Relaxed point defects in InAsS3 (Cmc21)

Each is one defect in a periodic cell, named by the atoms that it adds and removes. Nearby atoms may have rearranged, and its site needn't be the most stable one. Unless it was free, the lattice is the bulk crystal's, which may come from another functional.

One interstitial Ag atom (AgAs10In10S30, charge -1), loosely relaxed in r2SCAN+rVV10:
51
Lattice="7.3838 0 -6.3135 5.5379 9.3565 0 5.5379 -9.3565 6.3135" pbc="T T T"
S 9.187 4.584 -5.324
S 10.777 1.464 -4.37
S 7.289 1.512 -4.276
S 11.029 7.787 -4.26
S 9.192 -1.615 -4.235
As 9.231 2.739 -3.439
As 5.506 2.695 -3.168
In 12.861 6.323 -3.176
As 13.434 2.571 -3.141
In 9.218 6.348 -3.113
S 11.08 4.737 -2.251
S 7.379 4.807 -2.196
S 9.188 -4.369 -1.905
S 16.47 1.553 -1.155
S 5.563 1.59 -1.128
S 12.994 1.614 -1.15
S 9.283 1.715 -1.14
S 7.367 -1.488 -0.97
S 11.185 -1.507 -1.024
S 3.696 -1.432 -0.958
S 14.711 -1.484 -0.925
In 12.833 -6.272 -0.136
As 9.148 -2.923 -0.069
In 7.386 3.115 -0.137
In 11.1 3.209 -0.098
As 12.93 -2.692 0.029
As 16.631 -2.711 0.021
As 5.478 -2.638 -0.003
In 3.663 3.034 -0.047
As 7.334 6.615 0.047
In 9.212 -6.43 0.168
Ag 9.609 -0.034 0.557
S 7.45 -4.606 0.944
S 11.011 -4.721 0.96
S 5.569 4.694 0.954
S 9.164 4.71 0.97
S 7.336 1.132 1.876
S 11.359 1.562 1.882
S 5.485 -1.596 2.053
S 12.889 -1.588 2.06
S 9.309 -7.929 2.264
S 9.213 -1.576 2.429
As 7.298 -6.662 3.104
In 3.688 -3.081 3.138
In 7.359 -3.064 3.228
In 11.055 -3.057 3.208
As 8.607 2.559 3.171
S 5.53 -4.661 4.076
S 9.238 -4.639 4.2
S 7.28 -7.763 5.101
S 11.027 -1.471 5.412

One interstitial Mg atom (As10In10MgS30, charge +2), loosely relaxed in r2SCAN+rVV10:
51
Lattice="7.3838 0 -6.3135 5.5379 9.3565 0 5.5379 -9.3565 6.3135" pbc="T T T"
S 9.192 4.626 -5.295
S 9.264 -1.506 -4.321
S 11.107 7.816 -4.3
S 7.396 1.557 -4.206
S 11.044 1.579 -4.119
As 9.066 2.904 -3.3
In 11.09 -3.008 -3.183
In 9.242 6.412 -3.203
In 12.985 6.399 -3.188
As 5.529 2.698 -3.124
As 12.619 2.868 -3.072
S 7.467 4.723 -2.197
S 11.177 4.701 -2.23
S 9.259 -4.521 -2.136
S 16.62 1.578 -1.151
S 5.57 1.625 -1.094
S 12.79 1.672 -1.11
S 9.223 1.817 -1.122
S 7.46 -1.453 -0.951
S 3.739 -1.428 -1.024
S 14.721 -1.393 -0.969
S 11.039 -1.481 -0.928
In 12.886 -6.236 -0.118
As 9.262 -3.039 -0.062
In 9.205 -6.419 -0.026
As 5.588 -2.589 0.021
As 12.938 -2.61 0.027
As 16.677 -2.636 -0.009
In 3.717 3.087 0.043
As 7.46 6.712 -0.005
In 7.354 3.153 0.058
In 11.056 3.231 0.075
Mg 9.257 0.152 0.677
S 11.01 -4.706 0.939
S 5.522 4.752 0.947
S 7.453 -4.661 0.981
S 9.194 4.803 0.965
S 5.525 -1.501 2.02
S 7.52 1.449 2.044
S 9.239 -1.78 2.129
S 12.9 -1.523 2.062
S 10.962 1.525 2.067
S 9.28 -7.867 2.221
In 11.149 -3.119 3.146
As 9.194 2.65 3.099
As 7.582 -6.517 3.24
In 7.315 -2.974 3.239
S 9.18 -4.76 4.125
S 5.56 -4.586 4.101
S 7.421 -7.699 5.193
S 11.044 -1.488 5.264

One interstitial Mg atom (As10In10MgS30), relaxed in r2SCAN+rVV10:
51
Lattice="7.3838 0 -6.3135 5.5379 9.3565 0 5.5379 -9.3565 6.3135" pbc="T T T"
S 9.168 4.688 -5.38
S 11.404 1.512 -4.451
S 7.37 1.128 -4.424
S 11.143 7.762 -4.287
S 9.328 -1.514 -3.954
As 6.005 2.53 -3.189
As 8.55 2.683 -3.199
As 12.843 2.765 -3.241
In 9.331 6.323 -3.167
In 11.07 -3.192 -3.095
In 12.985 6.351 -3.081
Mg 10.642 0.163 -2.555
S 11.115 4.715 -2.226
S 9.22 -4.691 -2.129
S 7.435 5.048 -1.886
S 12.753 1.544 -1.262
S 9.083 1.621 -1.211
S 16.568 1.532 -1.141
S 5.665 1.6 -1.142
S 14.829 -1.51 -0.963
S 3.731 -1.445 -0.99
S 11.074 -1.601 -0.904
S 7.341 -1.483 -0.897
In 12.921 -6.357 -0.173
In 3.704 3.153 -0.197
In 11.051 3.119 -0.084
As 7.445 6.635 -0.113
In 9.217 -6.345 0.048
As 13.13 -2.867 0.04
As 9.188 -2.781 0.026
As 5.547 -2.692 0.04
As 16.724 -2.67 -0.028
In 7.308 3.076 0.157
S 7.378 -4.697 0.937
S 11.131 -4.741 0.919
S 9.21 4.631 0.949
S 5.502 4.708 0.986
S 8.934 -7.989 1.958
S 12.987 -1.667 2.04
S 9.207 -1.625 2.036
S 10.988 1.457 2.047
S 5.533 -1.659 2.114
S 7.447 1.454 2.187
As 7.384 -6.767 2.992
In 11.098 -3.076 3.059
As 9.185 2.635 3.141
In 7.426 -3.101 3.191
S 9.314 -4.647 4.044
S 5.591 -4.631 4.131
S 7.448 -7.78 5.131
S 11.121 -1.449 5.282

One interstitial Mg atom (As10In10MgS30, charge +1, atomic moments summing to 0.6 μB), loosely relaxed in r2SCAN+rVV10:
51
Lattice="7.3838 0 -6.3135 5.5379 9.3565 0 5.5379 -9.3565 6.3135" pbc="T T T"
S 9.167 4.714 -5.357
S 11.492 1.414 -4.404
S 11.174 7.779 -4.308
S 7.299 1.444 -4.19
S 9.281 -1.612 -4.138
As 5.409 2.672 -3.197
As 12.925 2.701 -3.203
As 8.883 2.755 -3.22
In 9.352 6.333 -3.17
In 12.976 6.308 -3.107
Mg 10.39 0.079 -2.683
S 9.264 -4.702 -2.163
S 11.134 4.692 -2.225
S 7.458 4.859 -2.053
S 5.496 1.592 -1.172
S 9.144 1.635 -1.181
S 12.859 1.554 -1.164
S 16.567 1.543 -1.128
S 11.058 -1.602 -1.014
S 3.703 -1.504 -1.003
S 14.845 -1.509 -0.982
S 7.342 -1.495 -0.944
As 7.458 6.542 -0.156
In 3.668 3.126 -0.08
In 11.072 3.09 -0.055
In 9.199 -6.337 0.003
In 12.852 -6.34 -0.026
As 9.215 -2.766 -0.013
As 13.189 -2.815 0.035
As 5.568 -2.742 0.011
As 16.773 -2.683 -0.019
In 7.271 3.029 0.048
S 11.063 -4.701 0.919
S 9.192 4.618 0.912
S 7.382 -4.714 0.956
S 5.508 4.672 0.98
S 9.248 -1.61 1.998
S 13.015 -1.632 2.009
S 9.234 -7.892 2.142
S 5.542 -1.682 2.078
S 11.09 1.483 2.13
S 7.47 1.449 2.161
In 3.721 -3.228 3.144
In 11.117 -3.067 3.062
As 7.269 -6.614 3.163
In 7.446 -3.053 3.161
As 9.189 2.649 3.159
S 5.646 -4.71 4.122
S 9.289 -4.651 4.09
S 7.36 -7.731 5.215
S 11.127 -1.486 5.253

One interstitial F atom (As10FIn10S30, charge -1), loosely relaxed in r2SCAN+rVV10:
51
Lattice="7.3838 0 -6.3135 5.5379 9.3565 0 5.5379 -9.3565 6.3135" pbc="T T T"
S 9.197 4.593 -5.321
S 11.111 7.705 -4.327
S 11.072 1.463 -4.15
S 7.382 1.473 -4.136
S 9.272 -1.672 -3.89
As 5.449 2.7 -3.156
In 12.937 6.181 -3.172
In 9.264 6.279 -3.173
As 9.123 2.714 -3.128
As 12.807 2.673 -3.142
S 9.281 -4.779 -2.178
S 11.121 4.635 -2.2
S 7.433 4.716 -2.185
S 3.985 -1.449 -1.138
S 5.532 1.641 -1.096
S 9.172 1.603 -1.092
S 12.865 1.572 -1.11
S 16.578 1.571 -1.121
S 11.143 -1.551 -1.011
S 7.409 -1.542 -1.018
S 14.712 -1.501 -1.018
As 16.602 -2.74 -0.063
In 9.202 -6.346 0.002
In 12.891 -6.331 0.008
As 9.245 -2.767 -0.045
As 5.591 -2.723 -0.027
As 12.943 -2.728 0.011
In 3.673 3.065 0.02
In 7.368 3.148 0.012
In 11.029 3.054 0.023
As 7.421 7.31 0.114
F 1.802 -0.287 0.187
S 7.4 -4.673 0.899
S 11.064 -4.739 0.945
S 5.511 4.673 0.935
S 9.23 4.679 0.947
S 5.529 -1.616 2.013
S 9.253 -1.623 1.955
S 12.935 -1.614 2.039
S 9.268 -7.884 2.147
S 7.396 1.46 2.135
S 11.097 1.499 2.135
As 7.297 -6.519 3.079
In 11.093 -3.117 3.124
In 7.417 -3.023 3.105
In 3.75 -3.187 3.16
As 9.116 2.664 3.153
S 5.633 -4.683 4.104
S 9.245 -4.685 4.073
S 7.363 -7.605 5.048
S 10.771 -1.491 5.133

One interstitial F atom (As10FIn10S30, charge +1), loosely relaxed in r2SCAN+rVV10:
51
Lattice="7.3838 0 -6.3135 5.5379 9.3565 0 5.5379 -9.3565 6.3135" pbc="T T T"
S 9.125 4.718 -5.389
S 9.718 -0.148 -4.838
S 11.227 7.747 -4.386
S 10.697 1.459 -4.238
S 7.323 1.398 -4.054
F 9.116 -2.558 -3.707
In 9.293 6.348 -3.324
As 8.991 2.725 -3.08
In 12.773 6.074 -3.143
As 13.21 2.622 -2.959
As 5.488 2.66 -3.045
S 10.96 4.603 -2.195
S 14.623 4.323 -2.13
S 7.394 5.007 -1.966
S 10.96 -1.612 -1.186
S 3.713 -1.514 -1.217
S 7.318 -1.588 -1.096
S 14.797 -1.533 -1.079
S 9.162 1.588 -1.076
S 12.967 1.513 -0.983
S 16.623 1.503 -1.047
S 5.495 1.569 -1.016
As 7.442 6.632 -0.303
As 5.517 -2.776 -0.061
As 9.192 -2.753 -0.131
As 13.004 -2.787 -0.081
In 11.04 3.019 0.008
In 3.63 3.11 -0.007
In 12.897 -6.426 0.092
In 9.234 -6.374 0.187
In 7.34 2.951 0.152
S 7.306 -4.724 0.937
S 11.095 -4.739 0.944
S 5.515 4.621 0.937
S 9.163 4.636 0.969
S 9.171 -1.623 1.845
S 12.905 -1.612 1.882
S 5.44 -1.653 1.987
S 11.098 1.426 2.192
S 9.347 -7.909 2.273
S 7.458 1.333 2.281
In 11.018 -3.064 2.986
In 3.703 -3.217 3.096
In 7.341 -3.065 3.063
As 7.286 -6.593 3.227
As 9.302 2.565 3.239
S 5.557 -4.781 4.126
S 9.184 -4.641 4.072
S 11.067 -1.486 5.118
S 7.347 -7.76 5.184
As 9.326 -2.705 6.195

One interstitial F atom (As10FIn10S30, charge +3), loosely relaxed in r2SCAN+rVV10:
51
Lattice="7.3838 0 -6.3135 5.5379 9.3565 0 5.5379 -9.3565 6.3135" pbc="T T T"
S 9.178 4.699 -5.341
S 9.198 0.189 -4.545
S 11.222 7.723 -4.456
S 7.532 1.344 -4.207
S 10.751 1.53 -4.091
F 9.19 -2.49 -3.811
In 9.256 6.465 -3.359
In 12.836 6.075 -3.22
As 5.248 2.748 -2.953
As 13.264 2.605 -2.924
As 9.224 2.969 -2.948
S 10.932 4.539 -2.198
S 14.613 4.354 -2.136
S 7.404 4.988 -2.022
S 11.03 -1.654 -1.207
S 7.304 -1.639 -1.164
S 14.82 -1.561 -1.171
S 3.672 -1.507 -1.159
S 9.231 1.631 -1.075
S 12.995 1.508 -0.965
S 16.642 1.487 -1.021
S 5.44 1.593 -0.995
As 7.381 6.509 -0.309
As 5.441 -2.758 -0.09
As 9.167 -2.805 -0.14
As 12.945 -2.742 -0.141
In 12.926 -6.377 0.081
In 11.079 3.001 0.097
In 3.614 3.093 0.09
In 9.274 -6.419 0.2
In 7.356 2.898 0.161
S 7.368 -4.729 0.928
S 11.09 -4.707 0.902
S 5.548 4.606 0.934
S 9.167 4.602 0.956
S 9.139 -1.65 1.835
S 12.9 -1.536 1.831
S 5.352 -1.631 1.926
S 11.092 1.374 2.227
S 9.284 -7.938 2.311
S 7.476 1.306 2.304
In 11.057 -3.011 2.925
In 7.286 -3.058 2.98
In 3.706 -3.305 3.084
As 7.26 -6.665 3.218
As 9.294 2.521 3.267
S 5.626 -4.778 4.126
S 9.371 -4.831 4.064
S 11.07 -1.548 5.103
S 7.368 -7.756 5.191
As 9.283 -2.747 6.162

One interstitial F atom (As10FIn10S30, charge +2, atomic moments summing to 0.7 μB), loosely relaxed in r2SCAN+rVV10:
51
Lattice="7.3838 0 -6.3135 5.5379 9.3565 0 5.5379 -9.3565 6.3135" pbc="T T T"
S 9.148 4.652 -5.356
S 11.202 7.757 -4.375
S 10.636 1.356 -4.22
S 7.257 1.417 -4.024
F 9.176 -2.384 -3.721
In 9.307 6.285 -3.33
As 8.971 2.66 -3.056
In 12.825 6.149 -3.146
As 5.44 2.672 -3.022
As 13.243 2.653 -2.98
S 14.624 4.351 -2.153
S 11.012 4.59 -2.213
S 7.387 4.952 -1.971
S 3.746 -1.616 -1.221
S 7.326 -1.576 -1.071
S 10.986 -1.645 -1.137
S 16.637 1.493 -1.052
S 14.776 -1.504 -1.049
S 12.999 1.52 -1.029
S 5.463 1.575 -0.981
S 9.17 1.555 -1.046
As 7.438 6.489 -0.279
As 5.503 -2.801 -0.068
As 9.174 -2.752 -0.079
As 12.964 -2.779 -0.06
As 16.692 -2.674 -0.102
In 3.661 3.202 -0.05
In 11.064 3.017 -0.043
In 12.89 -6.409 0.09
In 9.262 -6.389 0.173
In 7.344 2.911 0.159
S 9.167 4.619 0.948
S 7.334 -4.799 1.014
S 11.092 -4.743 0.969
S 2.214 0.052 1.031
S 5.555 4.637 0.96
S 9.153 -1.613 1.885
S 12.901 -1.633 1.922
S 5.388 -1.644 1.977
S 11.132 1.433 2.173
S 9.295 -7.904 2.278
S 7.492 1.34 2.304
In 11.011 -3.049 3.023
In 3.699 -3.252 3.106
In 7.312 -3.014 3.103
As 7.292 -6.57 3.152
As 9.33 2.558 3.236
S 5.56 -4.768 4.129
S 9.18 -4.633 4.066
S 7.384 -7.73 5.231
S 11.085 -1.503 5.162

One interstitial B atom (As10BIn10S30, charge +3), loosely relaxed in r2SCAN+rVV10:
51
Lattice="7.3838 0 -6.3135 5.5379 9.3565 0 5.5379 -9.3565 6.3135" pbc="T T T"
S 9.24 4.354 -5.074
S 9.239 -1.616 -4.362
S 11.065 7.738 -4.343
S 7.392 1.532 -4.247
S 10.973 1.465 -4.056
As 9.066 2.852 -3.326
In 12.954 6.251 -3.293
As 5.621 2.715 -3.156
In 9.164 6.432 -3.219
As 12.543 2.797 -2.987
S 9.259 -4.606 -2.18
S 11.19 4.523 -2.187
S 7.436 4.708 -2.199
S 7.381 -1.547 -1.159
S 5.634 1.541 -1.159
S 11.193 -1.492 -1.108
S 14.784 -1.399 -1.079
S 3.674 -1.524 -1.047
S 16.575 1.621 -1.036
S 12.835 1.661 -0.995
S 9.245 1.195 -0.528
As 9.247 -2.757 -0.186
In 12.882 -6.227 -0.142
As 5.625 -2.728 -0.082
As 16.588 -2.659 -0.066
As 12.909 -2.636 -0.062
In 9.203 -6.245 -0.002
As 7.462 6.582 -0.034
In 3.815 2.91 0.07
In 7.414 2.963 0.064
In 11.029 3.009 0.196
S 7.403 -4.556 0.949
S 11.051 -4.598 0.945
S 5.543 4.58 0.908
S 9.196 4.689 0.911
B 9.22 0.597 1.313
S 9.215 -1.404 1.795
S 5.503 -1.573 1.884
S 12.894 -1.485 1.971
S 9.347 -7.802 2.2
S 7.641 1.325 2.197
S 10.787 1.32 2.217
In 3.714 -3.074 3.083
In 11.155 -3.044 3.051
In 7.327 -2.912 3.103
As 7.734 -6.451 3.241
As 9.178 2.717 3.267
S 9.124 -4.739 4.09
S 5.597 -4.597 4.102
S 7.466 -7.662 5.163
S 10.933 -1.566 5.194

One interstitial B atom (As10BIn10S30, charge +1), loosely relaxed in r2SCAN+rVV10:
51
Lattice="7.3838 0 -6.3135 5.5379 9.3565 0 5.5379 -9.3565 6.3135" pbc="T T T"
S 9.227 4.674 -5.363
S 9.174 -1.55 -4.374
S 11.038 7.782 -4.324
S 11.112 1.436 -4.105
S 7.398 1.501 -4.109
In 9.089 6.356 -3.363
In 12.901 6.358 -3.175
As 12.883 2.628 -3.137
As 5.421 2.693 -3.127
As 9.083 2.746 -3.128
S 9.222 -4.545 -2.215
S 7.358 4.656 -2.241
S 10.943 4.953 -1.973
S 7.456 -1.163 -1.211
S 11.089 -1.442 -1.068
S 12.969 1.482 -1.136
S 5.505 1.604 -1.103
S 16.586 1.629 -1.142
S 9.153 1.659 -1.068
S 9.194 7.557 -1.047
S 14.762 -1.476 -0.939
B 10.224 6.018 -0.532
In 9.212 -6.3 -0.022
In 12.915 -6.282 0.02
As 12.8 -2.697 -0.049
As 16.566 -2.724 0.004
As 9.107 -2.507 -0.039
In 11.109 2.817 0.044
In 7.294 3.147 -0.033
As 7.201 6.649 -0.044
In 3.647 2.965 0.075
As 6.429 -2.589 0.348
S 9.387 4.848 0.77
S 11.03 -4.692 0.907
S 5.458 4.646 1.013
S 7.331 -5.095 1.143
S 12.765 -1.567 1.968
S 9.163 -1.568 2.081
S 7.319 1.549 2.126
S 9.215 -7.922 2.215
S 5.61 -1.519 2.168
S 10.992 1.395 2.246
In 10.998 -3.122 3.083
In 3.664 -3.018 3.063
As 7.334 -6.679 3.198
As 9.214 2.696 3.175
In 7.392 -3.056 3.321
S 5.528 -4.677 4.104
S 9.218 -4.736 4.129
S 11.038 -1.495 5.239
S 7.338 -7.816 5.368

One interstitial B atom (As10BIn10S30, charge +2, atomic moments summing to 0.6 μB), loosely relaxed in r2SCAN+rVV10:
51
Lattice="7.3838 0 -6.3135 5.5379 9.3565 0 5.5379 -9.3565 6.3135" pbc="T T T"
S 9.21 4.671 -5.38
S 9.147 -1.564 -4.322
S 11.038 7.771 -4.288
S 7.411 1.505 -4.168
S 11.089 1.439 -4.146
In 9.081 6.345 -3.356
As 12.874 2.624 -3.156
As 5.432 2.719 -3.143
As 9.089 2.721 -3.15
In 12.883 6.334 -3.125
S 9.236 -4.568 -2.214
S 7.342 4.663 -2.239
S 10.905 4.938 -1.953
S 16.601 1.629 -1.165
S 7.473 -1.342 -1.051
S 12.945 1.5 -1.132
S 5.491 1.589 -1.142
S 9.155 1.635 -1.095
S 11.072 -1.454 -1.022
S 9.152 7.556 -1.038
S 14.771 -1.462 -0.941
B 10.133 5.99 -0.539
In 7.285 3.105 -0.057
In 9.214 -6.321 -0.032
In 12.901 -6.261 -0.01
As 9.374 -2.685 -0.012
As 12.893 -2.69 -0.024
As 16.589 -2.717 0.033
In 11.102 2.871 0.024
As 7.171 6.647 -0.003
In 3.67 3.001 0.05
As 6.269 -2.607 0.398
S 9.331 4.827 0.77
S 11.018 -4.663 0.924
S 7.358 -4.85 1.013
S 5.469 4.657 1.026
S 12.798 -1.547 1.976
S 9.191 -1.629 2.069
S 7.306 1.539 2.127
S 9.204 -7.885 2.168
S 5.585 -1.484 2.222
S 11.006 1.437 2.198
In 11.029 -3.08 3.147
In 3.659 -3.021 3.069
As 7.341 -6.678 3.189
As 9.206 2.713 3.159
In 7.418 -3.07 3.329
S 5.524 -4.655 4.09
S 9.249 -4.744 4.138
S 7.346 -7.768 5.231
S 11.027 -1.465 5.297

One interstitial Na atom (As10In10NaS30, charge +1), loosely relaxed in r2SCAN+rVV10:
51
Lattice="7.3838 0 -6.3135 5.5379 9.3565 0 5.5379 -9.3565 6.3135" pbc="T T T"
S 9.209 4.688 -5.339
S 11.102 7.763 -4.284
S 9.25 -1.871 -4.184
S 7.439 1.521 -4.195
S 11.052 1.523 -4.195
As 9.165 2.712 -3.165
In 9.236 6.298 -3.203
As 12.912 2.686 -3.134
As 5.348 2.759 -3.145
In 12.903 6.232 -3.108
S 9.264 -4.766 -2.174
S 7.416 4.723 -2.176
S 11.102 4.686 -2.221
S 9.215 1.541 -1.151
S 5.432 1.598 -1.146
S 12.904 1.574 -1.118
S 16.628 1.593 -1.112
S 3.67 -1.585 -0.985
S 7.352 -1.495 -1.009
S 11.095 -1.513 -1.034
S 14.804 -1.457 -1.024
In 11.038 3.054 -0.072
In 9.218 -6.308 -0.019
In 12.878 -6.216 0.014
As 5.572 -2.714 0.007
As 9.262 -2.714 -0.025
As 12.964 -2.667 -0.005
As 16.634 -2.668 0.001
In 7.358 2.902 -0.019
In 3.683 3.175 -0.006
As 7.434 6.325 -0.018
Na 1.793 0.061 0.536
S 7.356 -4.69 0.919
S 11.05 -4.656 0.936
S 9.177 4.608 0.933
S 5.59 4.609 0.959
S 5.506 -1.602 2.03
S 9.26 -1.579 1.985
S 12.934 -1.559 2.009
S 9.233 -7.838 2.136
S 11.091 1.509 2.1
S 7.393 1.413 2.183
As 7.252 -6.504 3.022
In 7.416 -2.989 3.103
In 11.113 -3.046 3.115
In 3.755 -3.17 3.18
As 9.154 2.659 3.165
S 5.633 -4.665 4.086
S 9.287 -4.665 4.057
S 7.359 -7.52 5.085
S 11.087 -1.557 5.314

One interstitial Na atom (As10In10NaS30, charge -1), loosely relaxed in r2SCAN+rVV10:
51
Lattice="7.3838 0 -6.3135 5.5379 9.3565 0 5.5379 -9.3565 6.3135" pbc="T T T"
S 9.313 4.739 -5.373
S 9.216 -1.499 -4.291
S 11.07 7.84 -4.284
S 11.031 1.545 -4.236
S 7.452 1.576 -4.163
As 12.929 2.722 -3.325
In 11.068 -2.95 -3.158
As 5.481 2.776 -3.226
As 9.228 2.798 -3.174
In 9.222 6.382 -3.186
In 12.905 6.366 -3.176
S 9.221 -4.518 -2.24
S 7.414 4.795 -2.222
S 11.069 4.843 -2.177
S 5.543 1.706 -1.254
S 12.967 1.644 -1.25
S 14.971 -1.377 -1.051
S 9.241 1.673 -1.143
S 3.696 -1.425 -0.98
S 7.386 -1.397 -1.04
S 11.005 -1.403 -0.964
S 16.606 1.788 -0.805
In 9.14 -6.174 -0.087
As 9.076 -2.656 -0.083
In 3.705 3.115 -0.062
In 11.12 3.066 -0.064
In 7.392 3.203 -0.082
In 13.052 -6.177 0.012
As 5.464 -2.709 0.015
As 16.723 -2.679 0.022
As 7.387 6.733 0.014
As 12.633 -2.698 0.073
S 7.4 -4.589 0.91
S 11.198 -4.434 0.896
S 5.54 4.772 0.907
S 9.305 4.786 0.919
S 7.144 1.582 1.876
S 9.213 -1.593 2.01
S 11.292 1.503 1.997
S 9.229 -7.804 2.137
S 5.522 -1.546 2.061
S 12.851 -1.527 2.065
Na 9.238 3.02 3.035
As 7.336 -6.683 3.078
In 7.37 -3.064 3.162
In 11.075 -2.948 3.24
As 8.718 0.13 4.016
S 9.288 -4.559 4.113
S 5.543 -4.539 4.141
S 7.377 -7.723 5.151
S 11.089 -1.36 5.345

One interstitial Na atom (As10In10NaS30, atomic moments summing to 0.6 μB), loosely relaxed in r2SCAN+rVV10:
51
Lattice="7.3838 0 -6.3135 5.5379 9.3565 0 5.5379 -9.3565 6.3135" pbc="T T T"
S 9.287 4.745 -5.364
S 9.221 -1.519 -4.284
S 11.084 7.855 -4.316
S 11.029 1.542 -4.217
S 7.44 1.584 -4.16
As 12.889 2.709 -3.298
In 11.093 -2.934 -3.167
As 5.485 2.784 -3.206
As 9.203 2.816 -3.169
In 12.886 6.35 -3.197
In 9.246 6.391 -3.198
S 9.227 -4.481 -2.196
S 7.434 4.795 -2.211
S 11.064 4.834 -2.174
S 14.977 -1.301 -1.155
S 12.917 1.639 -1.241
S 5.526 1.71 -1.216
S 9.232 1.689 -1.127
S 3.711 -1.395 -0.996
S 7.378 -1.411 -1.034
S 10.983 -1.4 -0.969
S 16.599 1.822 -0.811
In 9.108 -6.219 -0.067
As 9.099 -2.705 -0.13
In 13.045 -6.18 0.012
As 5.498 -2.66 -0.023
As 16.753 -2.661 0.002
In 3.677 3.118 -0.045
In 11.094 3.095 -0.042
In 7.376 3.166 -0.047
As 7.468 6.71 0.025
As 12.602 -2.694 0.079
S 7.404 -4.582 0.908
S 11.197 -4.435 0.901
S 5.515 4.802 0.901
S 9.251 4.78 0.933
S 7.131 1.555 1.94
S 5.558 -1.55 2.036
S 9.224 -1.641 2.004
S 11.271 1.516 2.012
S 9.229 -7.79 2.138
S 12.845 -1.544 2.071
Na 9.218 3.06 3.048
As 7.321 -6.673 3.085
In 7.381 -3.089 3.152
In 11.085 -3 3.247
As 8.886 0.108 3.924
S 9.283 -4.584 4.123
S 5.537 -4.532 4.131
S 7.368 -7.729 5.15
S 11.114 -1.391 5.337

One interstitial Li atom (As10In10LiS30, charge +1), loosely relaxed in r2SCAN+rVV10:
51
Lattice="7.3838 0 -6.3135 5.5379 9.3565 0 5.5379 -9.3565 6.3135" pbc="T T T"
S 9.211 4.618 -5.33
S 9.261 -1.569 -4.299
S 11.104 7.764 -4.292
S 7.393 1.49 -4.173
S 11.06 1.504 -4.141
As 9.089 2.758 -3.197
In 9.261 6.328 -3.201
In 12.972 6.282 -3.229
As 5.442 2.698 -3.143
As 12.689 2.782 -3.108
S 9.287 -4.638 -2.196
S 7.47 4.695 -2.208
S 11.146 4.662 -2.208
S 5.537 1.623 -1.097
S 12.835 1.614 -1.12
S 16.598 1.582 -1.128
S 9.203 1.681 -1.085
S 7.4 -1.561 -1.036
S 3.722 -1.475 -1.03
S 11.095 -1.544 -1.002
S 14.765 -1.482 -1.025
In 9.203 -6.373 -0.01
In 12.89 -6.293 -0.028
As 9.313 -2.903 -0.04
As 5.556 -2.727 -0.003
As 12.971 -2.706 -0.008
As 16.655 -2.701 -0.016
In 3.667 3.055 -0.004
In 7.359 3.161 0.016
As 7.438 6.7 -0.014
In 11.055 3.088 0.054
Li 8.325 0.029 0.525
S 11.036 -4.7 0.948
S 5.506 4.692 0.939
S 7.407 -4.708 0.951
S 9.237 4.707 0.968
S 9.26 -1.68 2.009
S 5.568 -1.59 1.994
S 12.924 -1.589 2.022
S 7.452 1.551 2.14
S 9.246 -7.899 2.175
S 11.096 1.485 2.168
In 3.732 -3.059 3.131
In 7.412 -3.079 3.148
As 7.323 -6.656 3.186
In 11.138 -3.095 3.155
As 9.191 2.713 3.164
S 5.604 -4.657 4.115
S 9.291 -4.673 4.121
S 7.36 -7.764 5.207
S 11.076 -1.485 5.29

One interstitial Li atom (As10In10LiS30, charge -1), loosely relaxed in r2SCAN+rVV10:
51
Lattice="7.3838 0 -6.3135 5.5379 9.3565 0 5.5379 -9.3565 6.3135" pbc="T T T"
S 9.176 4.546 -5.282
S 11.024 7.761 -4.368
S 9.213 -1.955 -4.154
S 7.351 1.411 -4.082
S 10.813 1.395 -4.117
In 9.185 6.237 -3.214
In 12.734 6.239 -3.156
As 9.094 2.709 -3.073
As 5.548 2.717 -3.038
As 13.195 2.73 -3.02
S 14.629 4.452 -2.195
S 11.03 4.561 -2.219
S 7.302 4.706 -2.107
S 3.743 -1.65 -1.159
S 9.212 1.532 -1.061
S 7.323 -1.581 -1.009
S 11.094 -1.591 -1.039
S 14.702 -1.503 -1.048
S 16.658 1.537 -1.046
S 5.491 1.568 -1.026
S 12.998 1.559 -1.029
As 5.385 -2.758 -0.08
As 16.62 -2.638 -0.099
Li 7.277 6.315 -0.132
As 9.087 -2.82 -0.032
As 12.859 -2.732 -0.009
In 11.082 3.005 -0.003
In 3.69 3.142 0.031
In 9.28 -6.383 0.121
In 12.908 -6.363 0.092
In 7.387 2.96 0.075
As 2.337 -0.105 0.927
S 11.068 -4.758 0.995
S 7.408 -4.729 0.954
S 9.24 4.538 0.961
S 5.572 4.564 0.995
S 9.148 -1.683 1.933
S 5.441 -1.633 1.981
S 12.854 -1.62 2.003
S 9.25 -7.9 2.249
S 11.094 1.414 2.169
S 7.475 1.391 2.275
As 7.447 -6.599 3.128
In 3.747 -3.209 3.141
In 7.3 -3.066 3.12
In 11.026 -3.072 3.18
As 9.34 2.598 3.191
S 5.543 -4.737 4.146
S 9.144 -4.727 4.091
S 7.388 -7.699 5.162
S 10.912 -1.523 5.216
